Monoclinic CaMnCl6 from first principles

The starting structure is a guess, made by putting other elements into another crystal's structure, and relaxing or resizing it with learned potentials.

Method
The geometry is from r2SCAN+rVV10 (our DFT code, 500 eV cutoff) under symmetry constraints. Single-point runs followed with G0W0@r2SCAN (VASP). Values from rVV10 (our DFT code) follow a separate relaxation.

Computing times, on virtual CPUs of a shared Intel Xeon server
Method | k-points | One run
r2SCAN+rVV10 (our DFT code) | 5×5×5 | 4.7 min on 2 CPUs
rVV10 (our DFT code) | 5×5×5 | 4.2 min on 1 CPU
r2SCAN+rVV10 (our DFT code, second run) | 5×5×5 | 2.5 min on 2 CPUs
TASK (VASP) | 5×5×5 | not given
DD-r2SCANH (VASP) | 3×3×3 | not given
HSE06 (VASP) | 3×3×3 | not given
G0W0@r2SCAN (VASP) | 2×2×2 | not given
evGW0@r2SCAN (VASP) | 2×2×2 | not given
PBEsol+DMFT (w2dynamics) | 6×6×6 | not given
One run is the wall time to compute the 8-atom cell from scratch, at fixed geometry with those k-points, plus any analysis of its bands, orbitals and charges, which differs between methods. One run of DD-r2SCANH (VASP) leaves out the run for its permittivity. DMFT's k-points and times are for primitive cells, which can have fewer atoms, and one run covers its bands and all the iterations of its loop.

The G0W0@r2SCAN gap is rough, as its basis and k-mesh aren't fully converged. The formation energy's elemental references include antiferromagnetic fcc Mn. Bulk CaMnCl6 was computed with parallel spins. At its relaxed geometry under rVV10, the lower of two antiparallel starts ends within 15 meV per magnetic atom, so the true order is left open.

Properties
Property | Method and value
Band gap (eV) | r2SCAN+rVV10 gives 1.46, G0W0@r2SCAN gives 3.49, rVV10 gives 1.24
Formation energy (eV/atom) | r2SCAN+rVV10 gives −1.786, rVV10 gives −1.640
Spin moment per atom (μB) | r2SCAN+rVV10 gives 0.38, rVV10 gives 0.38
Volume per atom (Å³) | r2SCAN+rVV10 gives 25.68, rVV10 gives 25.61

In r2SCAN+rVV10 the valence edge is mainly Cl p; the conduction edge is mainly Cl p and Mn d. The self-consistent evGW0@r2SCAN in the program VASP gives a band gap of 3.95 eV. Dynamical mean-field theory (PBEsol+DMFT in w2dynamics; U = 6.8 eV and J = 0.76 eV on Mn d; a static U of 4 eV on Cl p) describes the paramagnet at 600 K. Such results depend on U and J, and a gap is typically 0.6 eV off. The paramagnet is an insulator, whose states are 11% Mn d just below the gap and 43% just above. It has a gap of about 1.7 eV and unscreened d moments of up to 3.2 μB.

Stability
At 0 K, r2SCAN+rVV10 finds no imaginary vibration at the zone centre, though rVV10 finds a vibration that is very soft or unstable.

Structure
The crystal is monoclinic, C2 (No. 5), with a = 6.464 Å, b = 11.241 Å, c = 6.065 Å, β = 111.2°. Its sites are Cl 4c (0.224, 0.1931, 0.244), 4c (0.218, 0.4782, 0.240), 4c (0.213, 0.3298, 0.773); Ca 2a (0, 0.0027, 0); Mn 2a (0, 0.3337, 0).